Relaxed crystal structures

Na2(C3H6O4SCl)2·H2O (C2/c), relaxed in r2SCAN+rVV10:
{"group": "C2/c", "cell": {"a": 27.494, "b": 5.268, "c": 10.457, "beta": 102.4}, "sites": [["Na", "8f", 0.0448, 0.1097, 0.1296], ["H", "8f", 0.02, 0.2471, 0.8136], ["H", "8f", 0.0964, 0.3221, 0.742], ["H", "8f", 0.1274, 0.0344, 0.4667], ["H", "8f", 0.1609, 0.4436, 0.6772], ["H", "8f", 0.1601, 0.3209, 0.4536], ["H", "8f", 0.1822, 0.1243, 0.1729], ["H", "8f", 0.2226, 0.114, 0.6337], ["C", "8f", 0.1327, 0.2308, 0.5007], ["C", "8f", 0.1497, 0.2478, 0.6501], ["C", "8f", 0.194, 0.0727, 0.6883], ["O", "4e", 0, 0.8648, 0.25], ["O", "8f", 0.036, 0.2339, 0.4745], ["O", "8f", 0.0705, 0.3995, 0.2955], ["O", "8f", 0.0795, 0.3573, 0.9948], ["O", "8f", 0.1125, 0.17, 0.7161], ["S", "8f", 0.0752, 0.3874, 0.4385], ["Cl", "8f", 0.2231, 0.1032, 0.8592]]}

BeSO4·4H2O (I-4c2), relaxed in r2SCAN+rVV10:
{"group": "I-4c2", "cell": {"a": 8.021, "c": 10.41}, "sites": [["Be", "4b", 0, 0, 0], ["H", "16i", 0.0426, 0.2314, 0.1182], ["H", "16i", 0.1269, 0.218, 0.3856], ["S", "4c", 0, 0.5, 0.25], ["O", "16i", 0.0847, 0.373, 0.6698], ["O", "16i", 0.1047, 0.1374, 0.0787]]}

Pb(HCO2)2 (P212121), relaxed in r2SCAN+rVV10:
{"group": "P2_12_12_1", "cell": {"a": 6.413, "b": 7.418, "c": 8.629}, "sites": [["Pb", "4a", 0.07, 0.2355, 0.3336], ["H", "4a", -0.0238, 0.0161, 0.7852], ["H", "4a", 0.2479, 0.8092, 0.4866], ["C", "4a", 0.0687, 0.1009, 0.7065], ["C", "4a", 0.2528, 0.6603, 0.4879], ["O", "4a", 0.019, 0.7325, 0.8578], ["O", "4a", 0.1494, 0.579, 0.3864], ["O", "4a", 0.1397, 0.4137, 0.0924], ["O", "4a", 0.243, 0.944, 0.1859]]}

K4(C4H4O6)2·H2O (C2), relaxed in r2SCAN+rVV10:
{"group": "C2", "cell": {"a": 15.364, "b": 4.975, "c": 12.489, "beta": 127.84}, "sites": [["K", "4c", 0.1203, 0, 0.3873], ["K", "4c", 0.16, 0.4742, 0.1581], ["H", "4c", 0.0266, 0.9735, 0.9642], ["H", "4c", 0.0163, 0.4726, 0.599], ["H", "4c", 0.1123, 0.9523, 0.6303], ["H", "4c", 0.1424, 0.2594, 0.8114], ["H", "4c", 0.2048, 0.947, 0.0246], ["C", "4c", 0.0582, 0.5706, 0.8336], ["C", "4c", 0.0948, 0.5778, 0.669], ["C", "4c", 0.1417, 0.4799, 0.8114], ["C", "4c", 0.1687, 0.5019, 0.6299], ["O", "2a", 0, 0.0955, 0], ["O", "4c", 0.0379, 0.4811, 0.2478], ["O", "4c", 0.0762, 0.8583, 0.6625], ["O", "4c", 0.0896, 0.7352, 0.9283], ["O", "4c", 0.1816, 0.2556, 0.6205], ["O", "4c", 0.2108, 0.6902, 0.6089], ["O", "4c", 0.2485, 0.5857, 0.9072]]}

NaZn(OH)3 (P42bc), relaxed in r2SCAN+rVV10:
{"group": "P4_2bc", "cell": {"a": 10.726, "c": 5.149}, "sites": [["Na", "8c", 0.0916, 0.119, 0], ["Zn", "8c", 0.0552, 0.3077, 0.4669], ["O", "8c", 0.0647, 0.3302, 0.0811], ["O", "8c", 0.0992, 0.1321, 0.523], ["O", "8c", 0.1235, 0.6873, 0.5297], ["H", "8c", 0.0192, 0.6415, 0.0326], ["H", "8c", 0.1359, 0.8105, 0.021], ["H", "8c", 0.1438, 0.6793, 0.7138]]}

C4H7AsO2S2 (Fdd2), relaxed in r2SCAN+rVV10:
{"group": "Fdd2", "cell": {"a": 12.584, "b": 32.722, "c": 6.479}, "sites": [["C", "16b", 0.0008, 0.0594, 0], ["C", "16b", 0.0178, 0.2769, 0.3333], ["C", "16b", 0.081, 0.0794, 0.1445], ["C", "16b", 0.085, 0.3007, 0.4872], ["H", "16b", 0.0232, 0.1578, 0.0528], ["H", "16b", 0.0212, 0.471, 0.5547], ["H", "16b", 0.038, 0.2427, 0.9159], ["H", "16b", 0.0373, 0.0923, 0.2756], ["H", "16b", 0.0709, 0.4221, 0.4911], ["H", "16b", 0.0676, 0.2573, 0.237], ["H", "16b", 0.1284, 0.2781, 0.5797], ["As", "16b", 0.0642, 0.3509, 0.0401], ["O", "16b", 0.0205, 0.3226, 0.6286], ["O", "16b", 0.1219, 0.3635, 0.2913], ["S", "16b", 0.054, 0.0548, 0.7384], ["S", "16b", 0.0641, 0.191, 0.6676]]}

C4H7AsO2S2 (P212121), relaxed in r2SCAN+rVV10:
{"group": "P2_12_12_1", "cell": {"a": 7.464, "b": 15.002, "c": 6.324}, "sites": [["C", "4a", 0.194, 0.1112, 0.8246], ["C", "4a", 0.791, 0.057, 0.8854], ["C", "4a", 0.0608, 0.1599, 0.9663], ["C", "4a", -0.0921, 0.1016, 0.0511], ["H", "4a", 0.7097, 0.1832, 0.1309], ["H", "4a", 0.2181, 0.0433, 0.8806], ["H", "4a", 0.6871, 0.0174, 0.9628], ["H", "4a", 0.1333, 0.185, 0.1048], ["H", "4a", 0.3208, 0.1474, 0.822], ["H", "4a", -0.1294, 0.0116, 0.7888], ["H", "4a", -0.0273, 0.0475, 0.1398], ["As", "4a", -0.093, 0.2151, 0.5948], ["O", "4a", 0.8047, 0.1496, 0.2007], ["O", "4a", -0.0014, 0.2376, 0.8578], ["S", "4a", 0.1109, 0.104, 0.5528], ["S", "4a", 0.6707, 0.1342, 0.7139]]}
